Relaxed structures: Im-3m Na(110) on P4/mbm Hf3Si2(110)

3 cells of Na(110) on 1 of Hf3Si2(110), with [1-1-1] along [001]; the film is strained by +0.6% and −3.6% in the plane and +1.5% along its normal. The learned potential PET-MAD placed the film on the substrate, for up to three pairs of terminations. DFT then relaxed up to 6 Å on each side of the interface, with the rest of the substrate held and the rest of the film rigid, and the same atoms of each slab alone.

The interface (18 Hf, 12 Na and 12 Si atoms), relaxed in r2SCAN+rVV10:
42
Lattice="3.6444 0 0 0 9.8803 0 0 0 38.4" pbc="T T F"
Si 3.641 6.186 7.006
Si 3.643 8.633 7.005
Hf 1.818 0.688 7.16
Hf 1.82 4.252 7.157
Si 3.642 2.47 8.134
Hf 1.821 7.409 8.666
Hf 3.642 0.009 9.489
Hf 3.641 4.93 9.488
Hf 1.821 2.471 10.218
Si 0.001 7.41 10.717
Si 0 1.248 11.941
Si 0 3.692 11.941
Hf 1.822 5.699 11.941
Hf 1.822 9.122 11.941
Si 0 7.41 13.164
Hf 1.822 2.47 13.653
Hf 0 0 14.411
Hf 0 4.94 14.411
Hf 1.822 7.41 15.171
Si 0 2.47 15.652
Hf 1.823 0.759 16.901
Hf 1.823 4.182 16.901
Si 0 6.18 16.903
Si 0.001 8.642 16.903
Si 0.001 2.471 18.089
Hf 1.823 7.411 18.563
Hf 0.002 0.027 19.379
Hf 3.644 4.915 19.38
Hf 1.823 2.471 19.987
Si 0.001 7.411 20.59
Na 1.805 5.623 22.204
Na 1.841 9.202 22.201
Na 0.006 2.47 22.803
Na 0.043 7.459 25.276
Na 1.378 0.838 25.595
Na 2.423 4.191 25.595
Na 0.125 2.567 28.459
Na 1.34 5.861 28.459
Na 2.554 9.154 28.459
Na 1.34 0.925 31.458
Na 2.554 4.218 31.458
Na 0.125 7.511 31.458

The slab of P4/mbm Hf3Si2(110) alone (18 Hf and 12 Si atoms), relaxed in r2SCAN+rVV10:
30
Lattice="3.6444 0 0 0 9.8803 0 0 0 26.88" pbc="T T F"
Si 3.641 6.186 6.693
Si 3.643 8.633 6.691
Hf 1.818 0.688 6.846
Hf 1.82 4.252 6.843
Si 3.642 2.47 7.821
Hf 1.821 7.409 8.352
Hf 3.642 0.009 9.175
Hf 3.641 4.93 9.174
Hf 1.821 2.471 9.905
Si 0.001 7.41 10.404
Si 0 1.248 11.628
Si 0 3.692 11.628
Hf 1.822 5.699 11.628
Hf 1.822 9.122 11.628
Si 0 7.41 12.85
Hf 1.822 2.47 13.339
Hf 0 0 14.098
Hf 0 4.94 14.098
Hf 1.822 7.41 14.859
Si 0 2.47 15.351
Hf 1.822 0.761 16.594
Hf 1.822 4.179 16.594
Si 0 6.169 16.576
Si 0 8.651 16.576
Si 0 2.47 17.817
Hf 1.822 7.411 18.248
Hf 0 4.943 19.072
Hf 0 9.877 19.072
Hf 1.822 2.47 19.733
Si 0.001 7.41 20.236

The strained slab of Im-3m Na(110) alone (12 Na atoms), relaxed in r2SCAN+rVV10:
12
Lattice="3.6444 0 0 0 9.8803 0 0 0 22.4" pbc="T T F"
Na 0.146 2.583 6.762
Na 1.335 5.883 6.754
Na 2.561 9.172 6.751
Na 1.357 0.935 9.694
Na 2.561 4.233 9.69
Na 0.123 7.526 9.689
Na 0.129 2.589 12.65
Na 1.344 5.882 12.65
Na 2.558 9.176 12.65
Na 1.344 0.946 15.649
Na 2.559 4.239 15.649
Na 0.129 7.533 15.649

The interface (18 Hf, 12 Na and 12 Si atoms), relaxed in r2SCAN+rVV10:
42
Lattice="3.6444 0 0 0 9.8803 0 0 0 38.4" pbc="T T F"
Hf 1.821 2.475 6.808
Hf 0 0.01 7.399
Hf 3.643 4.935 7.4
Hf 1.821 7.411 8.245
Si 3.644 2.471 8.693
Hf 1.823 0.754 9.875
Hf 1.823 4.19 9.876
Si 0.001 6.179 9.871
Si 0.001 8.644 9.869
Si 0.001 2.47 11.107
Hf 1.823 7.412 11.576
Hf 0 0 12.337
Hf 0 4.94 12.337
Hf 1.822 2.47 13.095
Si 0 7.41 13.585
Si 0 1.248 14.807
Si 0 3.692 14.807
Hf 1.822 5.699 14.807
Hf 1.822 9.122 14.807
Si 0 7.407 16.03
Hf 1.823 2.473 16.53
Hf 0.002 9.873 17.25
Hf 0.002 4.943 17.266
Hf 1.823 7.397 18.044
Si 0.003 2.469 18.49
Hf 1.826 0.745 19.676
Hf 1.826 4.177 19.71
Si 0.002 6.2 19.748
Si 0.001 8.622 19.695
Si 0.011 2.447 20.854
Na 1.814 7.677 21.878
Na 3.621 4.767 22.697
Na 1.875 1.426 22.977
Na 3.458 9.277 25.491
Na 1.926 6.129 25.608
Na 0.594 2.858 25.799
Na 1.935 1.141 28.606
Na 3.15 4.434 28.606
Na 0.72 7.728 28.606
Na 0.72 2.791 31.604
Na 1.935 6.085 31.604
Na 3.15 9.378 31.604

The slab of P4/mbm Hf3Si2(110) alone (18 Hf and 12 Si atoms), relaxed in r2SCAN+rVV10:
30
Lattice="3.6444 0 0 0 9.8803 0 0 0 28" pbc="T T F"
Hf 1.821 2.475 6.979
Hf 0 0.01 7.57
Hf 3.643 4.935 7.572
Hf 1.821 7.411 8.416
Si 3.644 2.471 8.865
Hf 1.823 0.754 10.046
Hf 1.823 4.19 10.047
Si 0.001 6.179 10.043
Si 0.001 8.644 10.04
Si 0.001 2.47 11.278
Hf 1.823 7.412 11.747
Hf 0 0 12.508
Hf 0 4.94 12.508
Hf 1.822 2.47 13.267
Si 0 7.41 13.756
Si 0 1.248 14.978
Si 0 3.692 14.978
Hf 1.822 5.699 14.978
Hf 1.822 9.122 14.978
Si 0 7.41 16.206
Hf 1.822 2.47 16.701
Hf 0 4.941 17.434
Hf 0 9.879 17.434
Hf 1.822 7.41 18.246
Si 0 2.47 18.672
Hf 1.822 0.743 19.947
Hf 1.822 4.197 19.946
Si 0 6.204 19.917
Si 0 8.617 19.917
Si 0 2.47 21.027

The interface (18 Hf, 12 Na and 12 Si atoms), relaxed in r2SCAN+rVV10:
42
Lattice="3.6444 0 0 0 9.8803 0 0 0 40.32" pbc="T T F"
Si 0 2.47 7.436
Hf 1.821 0.759 8.534
Hf 1.82 4.182 8.533
Si 3.643 6.208 8.582
Si 0 8.614 8.579
Si 3.643 2.47 9.79
Hf 1.822 7.413 10.236
Hf 3.643 0.004 11.023
Hf 3.642 4.935 11.021
Hf 1.821 2.472 11.767
Si 0.001 7.411 12.265
Si 0 1.248 13.476
Si 0 3.692 13.476
Hf 1.822 5.699 13.476
Hf 1.822 9.122 13.476
Si 0 7.41 14.698
Hf 1.822 2.47 15.188
Hf 0 0 15.946
Hf 0 4.94 15.946
Hf 1.821 7.409 16.714
Si 0.001 2.47 17.191
Hf 1.825 0.753 18.434
Hf 1.823 4.184 18.436
Si 3.642 6.181 18.442
Si 0 8.634 18.439
Si 0.006 2.47 19.623
Hf 1.816 7.407 20.089
Hf 3.63 4.946 20.896
Hf 0.013 9.868 20.885
Hf 1.836 2.46 21.514
Na 2.081 7.574 23.359
Na 0.871 4.368 24.144
Na 3.522 0.947 24.18
Na 3.23 6.011 26.976
Na 1.135 9.147 26.99
Na 2.187 2.643 27.078
Na 3.371 0.967 29.976
Na 0.941 4.261 29.976
Na 2.156 7.554 29.976
Na 2.156 2.618 32.975
Na 3.371 5.912 32.975
Na 0.942 9.205 32.975

The slab of P4/mbm Hf3Si2(110) alone (18 Hf and 12 Si atoms), relaxed in r2SCAN+rVV10:
30
Lattice="3.6444 0 0 0 9.8803 0 0 0 28" pbc="T T F"
Si 0 2.47 6.984
Hf 1.821 0.759 8.081
Hf 1.82 4.182 8.08
Si 3.643 6.208 8.13
Si 0 8.614 8.127
Si 3.643 2.47 9.338
Hf 1.822 7.413 9.784
Hf 3.643 0.004 10.571
Hf 3.642 4.935 10.569
Hf 1.821 2.472 11.315
Si 0.001 7.411 11.812
Si 0 1.248 13.024
Si 0 3.692 13.024
Hf 1.822 5.699 13.024
Hf 1.822 9.122 13.024
Si 0 7.41 14.246
Hf 1.822 2.47 14.736
Hf 0 0 15.494
Hf 0 4.94 15.494
Hf 1.822 7.41 16.27
Si 0 2.47 16.743
Hf 1.822 0.761 17.982
Hf 1.822 4.18 17.982
Si 0 6.175 17.996
Si 0 8.645 17.996
Si 0 2.47 19.177
Hf 1.822 7.411 19.639
Hf 0 0.016 20.433
Hf 0 4.924 20.433
Hf 1.822 2.471 21.08
